Relaxed structures: amorphous Sb7Te79S14

A learned potential made each cell by melting and quenching, and DFT then relaxed it at 0 K.

A cell of the glass, with its volume free (S14Sb6Te77), relaxed in r2SCAN+rVV10:
97
Lattice="14.903 0 0 0 14.903 0 0 0 14.903" pbc="T T T"
Te 1.531 3.937 0.032
Sb 9.183 11.107 0.15
Te 0.198 14.358 0.168
Te 11.256 14.449 0.229
Te 2.909 7.599 0.392
Te 5.093 5.915 0.638
S 6.87 10.287 0.626
Te 3.345 0.328 0.859
Te 5.53 2.086 1.094
Te 14.026 2.687 1.238
Te 11.461 6.127 1.217
S 13.805 6.88 1.47
Te 12.884 10.582 1.567
Te 8.312 5.222 1.767
S 8.269 13.127 2.024
Te 1.576 10.324 2.331
Sb 6.132 11.916 2.344
Te 10.431 9.11 2.458
Te 11.954 0.743 2.644
Te 4.054 9.122 2.78
Te 14.756 13.825 2.983
Te 8.474 1.032 3.108
Te 7.722 7.816 3.221
Te 1.859 1.851 3.44
Te 3.334 4.16 3.357
Te 10.042 11.835 3.721
Te 2.377 12.722 3.735
Sb 11.954 4.164 3.922
Te 8.847 3.631 4.232
S 14.46 4.985 4.181
Te 5.745 0.475 4.283
Te 14.367 10.025 4.266
Te 7.056 10.581 4.705
Te 9.799 14.568 5.235
Te 5.159 3.59 5.448
S 11.368 5.953 5.498
S 1.656 7.31 5.508
S 12.508 2.298 5.559
Te 4.32 10.505 5.599
Te 8.267 6.508 5.718
Te 3.15 14.896 5.753
Te 11.469 10.461 5.859
Sb 13.748 6.67 5.977
Sb 14.773 3.199 6.057
Te 5.409 6.345 6.191
Te 14.115 13.843 6.359
Te 7.183 13.761 6.463
Te 1.282 9.629 6.646
S 2.669 6.122 6.782
Te 7.439 2.529 7.412
Te 4.466 12.763 7.409
Te 11.779 12.758 7.453
Te 8.494 9.379 7.645
S 14.342 4.995 7.679
Te 1.013 12.405 8.096
Te 8.5 4.887 8.409
Te 10.935 1.303 8.628
Te 8.561 12.02 8.597
Te 14.534 1.461 8.709
Te 2.514 1.909 8.683
Te 12.412 8.179 8.666
Te 5.98 8.476 8.78
Te 2.433 7.487 9.174
Te 11.11 3.942 9.261
Te 5.84 1.999 9.629
S 14.378 11.458 9.586
Te 9.908 7.474 9.9
Te 4.245 5.665 10.217
Te 7.272 14.582 10.245
Te 5.439 10.681 10.568
Te 2.271 3.732 10.816
Te 13.749 6.977 10.793
Te 13.839 3.125 10.871
Te 13.768 13.674 10.892
S 11.481 10.691 10.991
Te 9.91 0.643 11.214
Sb 9.08 10.324 11.603
S 3.514 14.585 11.565
Te 1.788 8.983 11.689
Te 7.938 5.879 12.079
Te 11.269 6.305 12.071
Te 12.672 1.147 12.491
Te 5.421 13.511 12.48
Te 4.371 9.248 12.749
Te 12.592 11.925 12.715
S 8.591 12.337 12.882
Te 2.761 1.667 13.098
Te 1.252 6.216 13.218
Te 5.873 2.648 13.255
Te 8.647 3.262 13.724
S 9.689 9.071 13.662
Te 1.136 12.058 13.78
Te 8.772 0.467 14.305
Te 7.244 7.318 14.341
Te 12.098 3.8 14.475
Te 3.802 12.241 14.63
Te 14.112 8.64 14.804

A cell of the glass, with its volume free (S14Sb8Te80), relaxed in r2SCAN+rVV10:
102
Lattice="15.2736 0 0 0 15.2736 0 0 0 15.2736" pbc="T T T"
Te 5.548 2.617 0.053
Te 6.628 8.49 0.157
Te 2.26 5.38 0.63
Te 7.23 14.514 0.665
S 13.249 0.015 0.778
Te 9.602 1.704 0.86
Te 2.534 9.358 0.895
Te 1.643 0.304 1.217
Te 6.99 4.962 1.214
Te 0.766 12.858 1.841
Sb 11.076 14.689 1.808
Te 0.023 6.557 1.881
Te 14.45 3.895 2.459
Te 10.393 8.465 2.522
Te 12.646 11.8 2.643
Te 11.72 4.077 2.699
Te 4.729 2.259 2.904
Te 3.448 11.087 3
Te 7.811 13.228 3.028
Te 3.69 14.93 3.116
Te 3.17 4.679 3.181
Te 14.861 10.175 3.167
Te 4.999 8.748 3.363
Te 8.22 3.54 3.794
S 11.491 0.255 4.064
Sb 13.899 1.096 4.095
Te 12.948 7.577 4.213
Te 10.631 10.851 4.184
Te 2.336 7.487 4.649
Te 8.726 7.559 4.568
S 14.89 14.172 4.67
Te 6.434 5.336 4.993
Te 6.219 14.519 5.027
S 1.339 1.971 5.081
Te 6.965 9.761 5.124
Te 11.595 5.332 5.161
Te 0.824 11.063 5.554
Te 4.853 12.197 5.718
Te 15.118 6.304 5.764
Sb 1.658 14.92 5.985
Te 10.456 13.293 6.145
S 13.152 2.072 6.213
Te 4.695 3.474 6.347
Te 9.318 2.645 6.374
Te 3.829 6.899 6.966
Sb 0.086 2.655 7.141
Te 13.932 10.977 7.317
Te 12.904 13.61 7.494
Te 4.484 0.57 7.612
Te 8.457 5.03 7.553
Te 8.988 11.571 7.719
Te 10.505 9.148 7.774
Te 4.421 9.384 7.94
S 0.515 0.436 8.105
Te 14.797 7.625 8.207
S 1.79 12.631 8.158
S 8.325 8.205 8.306
Te 7.703 0.726 8.466
Te 4.017 13.265 8.746
Te 12.165 6.292 8.858
Te 5.454 4.505 8.957
Te 10.477 0.912 9.17
Te 2.175 9.893 9.546
Te 2.765 3.779 9.68
Te 9.728 4.791 10.033
Te 13.976 3.734 10.182
Te 12.409 12.156 10.3
Te 8.347 7.604 10.695
Te 2.311 7.423 10.779
Te 6.928 14.544 10.812
S 14.087 9.116 10.851
Te 10.314 13.964 10.911
Sb 11.735 8.282 10.983
Te 0.556 13.131 11.109
Te 0.25 1.597 11.153
Te 3.238 13.892 11.436
Te 5.162 1.201 11.713
Te 11.89 2.576 11.823
Te 7.788 10.296 11.817
Te 5.054 10.533 11.792
Te 5.794 5.334 12.116
Te 3.232 4.252 12.428
S 11.5 6.455 12.656
Te 11.075 11.32 12.708
Te 7.194 2.962 12.796
Te 4.084 8.221 12.894
Sb 0.052 8.761 13.013
S 15.081 6.322 13.242
S 0.228 13.786 13.419
Te 9.974 0.46 13.614
Te 0.52 2.52 13.73
Sb 12.798 14.675 13.696
Te 8.864 7.746 13.899
Te 13.076 3.303 14.213
Te 3.556 0.316 14.363
S 12.231 12.405 14.516
Sb 13.077 6.627 14.641
S 13.45 9.084 14.586
Te 1.397 11.668 14.681
Te 9.207 5.077 14.844
Te 5.246 12.845 14.872
Te 7.517 11.095 15.253

A cell of the glass, with its volume free (S14Sb6Te78), relaxed in r2SCAN+rVV10:
98
Lattice="14.9752 0 0 0 14.9752 0 0 0 14.9752" pbc="T T T"
S 7.507 7.695 0.242
Te 0.859 4.243 0.339
Te 1.376 11.517 0.289
Te 4.783 4.493 0.427
Te 13.265 2.187 0.539
Te 2.751 6.355 0.861
Te 2.05 0.584 1.144
Te 7.694 1.694 1.17
Sb 7.453 5.435 1.238
Te 14.356 8.087 1.332
Te 4.858 9.195 1.284
Te 11.778 4.078 1.922
Te 7.105 12.66 1.88
Te 10.26 7.393 2.129
Te 11.493 10.976 2.248
Te 5.738 0.014 2.294
Te 10.601 14.855 2.25
Te 2.374 10.123 2.414
Te 13.005 13.368 2.582
Te 14.729 1.127 2.747
Te 1.306 4.969 3.089
Te 2.861 13.234 3.52
Te 12.66 7.162 3.566
Te 4.506 4.095 3.816
Te 10.725 2.148 3.854
Te 6.442 7.178 3.903
Te 8.364 9.186 3.896
Te 7.123 3.045 4.248
Te 2.444 0.934 4.374
Te 8.449 12.762 4.424
Te 12.203 9.964 4.678
Te 2.583 7.504 4.939
S 6.908 11.006 5.095
Te 13.408 3.439 5.26
S 9.919 5.571 5.414
Te 0.471 11.179 5.371
Sb 7.548 5.295 5.961
Te 3.1 11.88 5.982
S 0.294 4.731 6.063
S 14.032 1.332 6.316
Te 0.41 8.566 6.272
Te 11.921 14.119 6.377
Te 4.043 4.262 6.646
Te 10.692 11.661 6.739
S 2.693 0.554 6.915
Te 8.97 1.346 6.957
Te 4.441 7.939 7.086
Te 4.788 1.715 7.444
S 12.448 6.742 7.635
Sb 10.759 4.947 7.697
Te 6.021 13.363 7.715
Sb 0.775 2.379 7.909
Te 6.797 10.548 7.879
S 7.93 3.171 8.067
Te 9.275 8.739 8.294
Sb 14.593 5.866 8.544
Te 12.725 10.671 8.473
Te 14.055 13.167 8.477
Te 10.914 0.695 8.893
S 9.008 6.387 8.892
S 13.642 3.565 9.068
Te 3.148 7.742 9.452
Te 3.098 11.049 9.478
S 0.546 0.66 9.661
Te 2.555 4.601 9.744
Te 3.775 13.839 9.804
Te 9.75 13.154 9.958
Te 7.179 13.966 10.2
Te 6.236 4.882 10.542
Te 0.445 11.563 10.52
Te 6.235 10.201 10.639
Te 9.229 2.355 10.762
Te 10.767 5.076 11.046
Te 9.003 9.992 11.062
Te 14.141 2.144 11.188
Te 14.521 7.152 11.243
Te 11.847 7.798 11.253
Te 5.589 2.559 11.855
Te 2.786 2.927 11.895
Te 13.174 13.106 11.964
S 5.723 6.532 12.208
Te 2.405 13.417 12.328
S 12.328 3.964 12.558
Te 2.695 7.72 12.918
Sb 8.147 6.707 12.973
Te 10.509 1.813 13.195
Te 14.849 14.853 13.33
Te 12.415 11.045 13.639
Te 8.155 0.214 13.729
Te 0.449 9.345 13.665
Te 4.547 10.017 13.685
Te 4.097 0.01 13.873
Te 6.093 12.584 13.859
Te 8.482 10.889 14.03
S 8.362 4.549 14.055
Te 11.099 7.854 14.146
Te 10.196 13.088 14.101
Te 13.351 6.093 14.651

A cell of the glass, with its volume free (S14Sb8Te80), relaxed in r2SCAN+rVV10:
102
Lattice="15.2846 0 0 0 15.2846 0 0 0 15.2846" pbc="T T T"
Te 1.427 4.988 0.065
S 6.598 3.158 0.219
S 14.182 10.088 0.227
Te 9.438 1.526 0.306
S 14.653 13.979 0.291
Te 14.16 6.089 0.562
S 4.736 6.291 0.664
Te 10.284 10.55 1.013
Te 5.861 13.976 1.234
Te 11.685 0.244 1.308
Te 0.232 2.345 1.369
Te 3.137 8.943 1.519
Te 5.992 9.473 1.609
Te 11.233 6.147 1.863
S 0.663 11.997 2.437
Te 9.546 8.274 2.496
Te 4.189 1.772 2.558
Te 15.008 7.938 2.554
Te 12.235 11.701 2.633
Te 5.285 5.353 2.866
Te 6.422 11.812 2.935
Te 2.795 14.699 2.942
Te 12.464 2.299 3.005
Te 2.013 3.456 3.161
Te 8.522 3.382 3.252
Te 2.476 10.802 3.458
Te 14.553 5.565 4.008
Te 3.387 7.068 4.255
Te 14.127 15.057 4.308
Te 8.044 5.776 4.736
Te 10.365 2.088 4.921
Te 10.737 11.611 4.96
Te 8.81 13.647 5.03
Te 12.075 8.326 5.066
Te 6.399 1.834 5.172
Te 4.136 13.764 5.226
Te 0.932 9.006 5.258
Te 0.36 13.215 5.892
Te 2.95 5.062 6.163
Te 14.227 6.991 6.399
Te 6.689 10.225 6.468
Te 12.686 0.473 6.587
Te 1.138 2.018 6.599
Te 4.138 0.766 6.713
Te 13.734 3.055 6.731
Te 10.071 5.227 6.709
Te 6.306 7.591 6.944
Te 10.251 7.953 7.118
Te 13.014 12.049 7.221
Te 8.102 1.774 7.386
Te 2.823 10.729 7.421
Te 5.184 4.363 7.669
Te 9.285 14.32 7.761
Te 0.833 14.98 8.03
Te 6.315 13.503 8.5
Te 3.772 8.312 8.587
Te 10.488 11.552 8.596
S 14.752 11.794 9.039
Te 7.306 10.986 9.064
Te 0.7 5.264 9.261
Te 3.689 12.531 9.35
Te 1.056 7.942 9.574
Te 12.269 8.146 9.602
Te 11.902 2.184 9.834
Te 11.961 5.339 9.828
S 2.792 2.259 10.083
Te 4.842 5.752 10.124
Te 8.32 7.379 10.174
Sb 5.107 1.436 10.295
Te 14.499 1.835 10.703
S 12.363 14.027 10.739
Sb 13.242 11.534 10.925
Te 9.378 4.973 10.995
Te 8.706 15.258 11.097
Sb 2.578 4.378 11.289
Te 3.872 10.224 11.552
Sb 10.333 13.003 11.69
Te 14.122 8.642 11.795
Te 9.712 9.048 11.923
S 4.58 14.822 11.86
Te 2.198 14.387 11.966
S 6.181 2.688 12.136
Te 10.592 1.738 12.389
Te 14.611 4.061 12.393
S 14.846 12.597 12.542
Te 4.265 7.704 12.911
Te 7.15 11.853 13.075
Sb 13.353 14.535 13.286
Te 1.596 7.049 13.397
Te 4.48 11.83 13.733
S 3.12 2.507 13.887
Te 7.805 9.246 13.955
Te 12.385 9.457 14.015
S 11.299 13.399 14.008
Sb 5.351 1.436 14.103
Te 12.726 3.277 14.24
Sb 6.228 5.204 14.243
Te 1.616 0.647 14.436
Te 10.293 5.322 14.568
Te 8.139 14.331 14.947
Sb 0.55 11.927 15.061
S 8.115 6.473 15.167

A cell of the glass, with its volume free (S14Sb6Te78), relaxed in r2SCAN+rVV10:
98
Lattice="15.0861 0 0 0 15.0861 0 0 0 15.0861" pbc="T T T"
Te 5.759 0.593 0.036
Te 10.417 6.72 0.041
Te 4.198 12.041 0.222
Te 9 14.42 0.251
Sb 7.195 3.241 0.566
Te 2.898 9.6 0.749
Sb 6.204 6.714 0.841
Te 0.853 6.836 0.907
Te 12.2 4.881 1.101
Te 0.165 2.806 1.442
Te 8.976 10.873 1.458
Te 1.141 13.962 1.634
Te 9.958 1.572 1.724
S 8.158 5.422 1.749
Te 2.496 4.169 2.159
Te 12.735 9.953 2.505
Te 4.727 1.037 2.613
S 6.216 2.907 2.915
S 4.821 6.187 2.905
Te 4.816 11.924 2.948
Te 0.32 10.924 3.011
Te 7.468 9.166 3.061
Te 12.08 13.634 3.36
Te 13.431 7.037 3.508
Te 6.504 13.985 3.538
Te 10.952 3.931 3.719
Te 9.21 7.185 3.912
Te 0.634 0.261 3.986
Te 3.897 8.089 4.063
Te 9.933 0.066 4.252
Te 13.886 4.271 4.368
Te 1.706 4.951 4.727
Te 11.474 11.298 4.822
Te 8.543 11.721 5.081
Te 6.941 4.497 5.621
S 10.325 8.668 5.611
Te 0.541 11.635 5.646
Te 2.61 14.256 5.595
Te 3.835 1.69 6.097
Sb 12.329 7.172 6.156
S 4.963 7.637 6.194
Te 7.661 1.858 6.261
S 5.583 11.171 6.259
Te 10.413 2.469 6.355
Te 1.441 2.88 6.832
Te 0.535 8.959 6.846
Te 9.082 13.796 6.847
S 13.231 9.339 6.93
Te 13.671 15.054 7.032
Te 4.213 5.656 7.429
Te 5.454 13.21 7.54
Te 7.36 9.928 7.564
Te 14.91 6.066 7.88
Te 10.304 4.788 8.067
Te 7.554 5.192 8.241
Te 12.202 12.969 8.203
Te 2.919 12.731 8.587
Te 13.198 2.091 8.818
Te 9.922 8.308 8.815
Te 3.195 9.774 8.879
Te 4.05 0.588 9.369
Te 0.828 1.342 9.445
Te 2.542 6.662 9.496
Te 14.642 12.549 9.577
Te 5.732 9.646 9.879
S 9.252 1.1 10.023
Te 11.043 10.501 10.113
Te 13.687 6.79 10.293
Sb 7.461 14.513 10.325
Te 4.555 3.329 10.362
Te 13.877 10.244 10.899
Te 12.48 4.414 11.067
Te 4.8 6.355 11.117
Te 1.944 3.111 11.437
Te 9.421 7.538 11.512
S 8.637 12.724 11.495
S 4.963 12.589 11.682
Te 7.935 5.2 11.771
Te 1.597 11.284 11.812
Te 10.357 1.521 12.149
Te 11.876 13.872 12.061
Sb 4.182 14.904 12.124
S 6.499 0.645 12.321
Te 14.395 14.937 12.94
S 9.107 3.628 13.103
Te 14.211 3.619 13.105
S 6.786 9.976 13.267
Sb 6.856 12.461 13.281
Te 1.786 6.257 13.465
Te 3.977 8.028 13.461
Te 12.335 8.006 13.496
Te 0.217 12.496 13.913
Te 9.076 9.681 13.994
Te 12.219 2.312 14.831
S 5.359 4.683 14.807
Te 11.418 13.213 14.768
Te 1.743 1.117 14.994
Te 14.423 9.058 14.992

A cell of the glass, with its volume free (S14Sb8Te80), relaxed in r2SCAN+rVV10:
102
Lattice="15.1895 0 0 0 15.1895 0 0 0 15.1895" pbc="T T T"
Te 14.149 11.752 0.646
Te 3.369 1.644 0.722
Te 9.092 4.561 0.717
Te 5.017 7.969 0.659
Te 13.816 8.91 1.273
Te 11.503 1.626 1.412
Te 6.383 12.119 1.355
Te 7.452 0.305 1.497
Te 2.467 8.546 1.586
Te 6.482 4.21 1.779
S 14.21 6.317 1.929
Te 9.977 7.383 1.968
Te 3.739 12.871 2.216
Te 11.727 12.941 2.69
Te 13.622 14.944 2.694
S 14.01 3.007 2.788
Te 6.768 9.968 3.011
S 1.815 4.646 3.079
Te 10.431 9.789 3.327
Sb 12.559 4.909 3.503
S 1.756 1.155 3.654
Sb 0.556 6.752 3.821
Te 8.806 0.196 3.945
Te 15.084 10.727 3.948
Te 8.54 3.56 4.047
Te 0.656 13.422 4.038
Te 3.978 4.912 4.135
Te 3.923 9.979 4.285
Te 8.086 6.293 4.687
Te 6.111 0.781 4.794
Sb 0.382 2.953 4.758
Te 12.468 9.492 5.206
Te 5.271 13.296 5.186
S 14.07 5.647 5.311
Te 7.708 11.95 5.42
Te 3.045 0.512 5.676
S 5.123 8.344 5.663
Te 11.121 3.41 5.851
Te 1.571 9.737 6.047
Te 11.596 12.525 6.033
Te 14.134 0.756 6.529
Te 3.079 3.449 6.687
Te 10.563 6.358 6.651
Te 6.461 5.493 6.923
Te 2.196 6.214 6.875
Te 9.802 9.228 7.048
Te 10.236 14.874 6.986
Te 13.876 12.638 7.701
Te 13.04 2.943 7.886
Te 4.047 8.555 7.859
Te 8.194 13.264 7.963
Te 3.059 12.533 8.14
Te 14.05 9.948 8.263
S 4.439 0.645 8.375
Sb 6.451 2.095 8.84
Te 5.308 10.932 8.751
Te 0.769 0.37 8.907
S 9.136 3.391 8.922
Te 12.309 6.27 8.951
Te 1.327 3.042 9.065
Te 8.186 5.89 9.117
Te 7.947 8.882 9.227
Te 0.746 6.622 9.27
Sb 11.487 9.258 9.465
Te 12.247 15.041 10.055
Sb 5.006 14.275 10.182
Te 5.186 4.279 10.287
Te 10.783 12.021 10.296
Te 1.389 12.343 10.345
Te 2.043 8.718 10.571
S 10.152 0.516 10.932
S 6.686 0.768 10.905
Sb 10.477 3.143 10.935
Te 10.557 6.206 11.324
Te 2.348 14.828 11.429
Te 3.173 2.794 11.531
S 14.063 2.849 11.662
Te 6.33 9.606 11.924
S 13.507 14.521 11.956
Te 13.323 8.917 12.096
Te 12.99 11.766 12.052
S 8.501 3.094 12.488
Sb 14.429 5.07 12.477
Te 8.317 12.631 12.559
Te 3.488 7.81 12.821
Te 4.324 11.105 13.207
Te 8.352 5.343 13.285
Te 5.81 13.534 13.484
Te 0.822 11.538 13.749
Te 5.006 2.316 13.791
S 7.616 8.794 13.778
Te 12.87 1.987 13.859
Te 1.135 7.681 14.356
Te 9.207 10.749 14.372
Te 1.207 4.429 14.48
Te 12.452 4.69 14.509
Te 11.978 8.13 14.482
Te 0.766 1.651 14.72
Te 4.986 5.283 14.798
Te 2.473 13.52 14.933
Te 9.662 0.276 14.987
Te 11.627 12.913 14.999
